Relaxed structures from a DFT study of a free-standing (101) film of 6 cation layers cut from polar orthorhombic (Pca21) Hf0.5Zr0.5O2; polar axis c, Hf and Zr in alternate planes, with 1 × (OH⁻ added on the positive face and H⁺ added on the negative face) per 37 Å² cell

They can include metastable forms, forms that only their symmetry keeps from distorting, and reference structures, such as a clean host or a free molecule. Many lattices were held, and may come from another functional. Learned potentials proposed many of the starting structures, and made any amorphous part.

A film (2 H, 6 Hf, 25 O and 6 Zr atoms), relaxed in r2SCAN+rVV10:
39
Lattice="5.0387 0 0 0 7.3042 0 0 0 25.3" pbc="T T F"
H 4.034 1.441 6.994
O 1.77 6.013 7.319
O 4.397 1.074 7.803
O 2.012 2.311 8.062
Zr 1.198 4.348 8.269
Hf 1.239 0.388 8.369
O 4.312 3.965 8.464
O 0.472 6.109 9.463
Zr 3.631 2.298 9.655
O 2.731 0.167 9.844
O 2.22 4.048 9.991
O 0.388 1.424 10.109
Hf 3.754 5.585 10.263
O 4.593 3.944 11.074
Zr 1.35 0.313 11.653
O 2.749 2.037 11.656
O 2.296 5.611 11.88
O 4.58 6.66 11.885
Hf 1.343 3.669 11.975
O 0.421 1.974 12.775
Zr 3.679 5.72 13.529
O 2.301 0.181 13.552
O 0.387 4.657 13.644
Hf 3.669 1.774 13.697
O 2.722 3.665 13.676
O 4.64 0.077 14.556
Zr 1.333 3.754 15.33
O 4.603 2.739 15.432
O 2.639 5.592 15.385
O 2.295 1.775 15.489
Hf 1.266 7.265 15.703
O 0.298 5.437 16.335
Zr 3.701 1.881 17.097
O 0.337 0.904 17.218
O 2.315 3.73 17.189
Hf 3.577 5.333 17.182
O 2.856 7.189 17.432
O 4.51 3.608 18.249
H 0.44 3.602 18.306

A film (2 H, 6 Hf, 25 O and 6 Zr atoms), relaxed in r2SCAN+rVV10:
39
Lattice="5.0387 0 0 0 7.3042 0 0 0 26.1" pbc="T T F"
H 4.685 0.118 6.982
O 0.395 0.371 7.516
O 2.623 5.774 8.864
O 2.297 2.142 8.993
Zr 1.39 4.085 9.086
Hf 1.45 0.209 9.156
O 4.562 3.551 9.249
O 0.384 5.937 9.934
Zr 3.701 2.256 10.646
O 0.397 1.211 10.727
O 2.796 0.196 10.826
O 2.226 3.948 10.853
Hf 3.699 5.584 10.857
O 4.596 3.955 11.83
Zr 1.359 0.31 12.488
O 2.718 2.075 12.559
O 2.29 5.624 12.648
O 4.642 6.591 12.59
Hf 1.318 3.719 12.812
O 0.361 1.977 13.492
Zr 3.693 5.745 14.256
O 2.322 0.191 14.37
Hf 3.666 1.804 14.528
O 2.72 3.705 14.505
O 0.38 4.666 14.468
O 4.685 0.089 15.306
O 4.632 2.754 16.239
Zr 1.355 3.797 16.161
O 2.679 5.624 16.182
O 2.312 1.8 16.306
Hf 1.287 7.282 16.497
O 0.336 5.471 17.156
Zr 3.722 1.909 17.913
O 0.347 0.917 18.012
O 2.343 3.763 18.007
Hf 3.6 5.371 17.98
O 2.873 7.219 18.245
H 0.467 3.632 19.118
O 4.538 3.636 19.052

A film (2 H, 6 Hf, 25 O and 6 Zr atoms), relaxed in r2SCAN+rVV10:
39
Lattice="5.0387 0 0 0 7.3042 0 0 0 27" pbc="T T F"
H 4.054 1.443 7.001
O 1.777 6.027 7.335
O 4.423 1.091 7.814
O 2.039 2.326 8.084
Zr 1.226 4.365 8.295
Hf 1.26 0.403 8.387
O 4.341 3.983 8.491
O 0.503 6.129 9.501
Zr 3.655 2.313 9.67
O 2.76 0.178 9.859
O 2.249 4.063 10.017
O 0.409 1.436 10.117
Hf 3.783 5.601 10.303
O 4.622 3.956 11.104
Zr 1.366 0.316 11.661
O 2.771 2.051 11.669
O 2.316 5.618 11.909
O 4.6 6.67 11.931
Hf 1.368 3.68 12
O 0.44 1.969 12.763
O 2.309 0.195 13.561
Zr 3.675 5.725 13.585
Hf 3.699 1.786 13.684
O 2.759 3.684 13.696
O 0.421 4.66 13.696
O 4.609 0.08 14.614
O 2.258 1.822 15.449
O 4.688 2.703 15.404
Zr 1.392 3.82 15.365
O 2.631 5.624 15.412
Hf 1.279 7.263 15.708
O 0.359 5.373 16.441
Zr 3.666 1.829 16.975
O 2.741 0.018 17.325
O 0.284 0.855 17.253
O 2.769 3.713 17.272
Hf 3.67 5.531 17.388
O 4.194 5.399 19.248
H 4.688 5.718 19.999
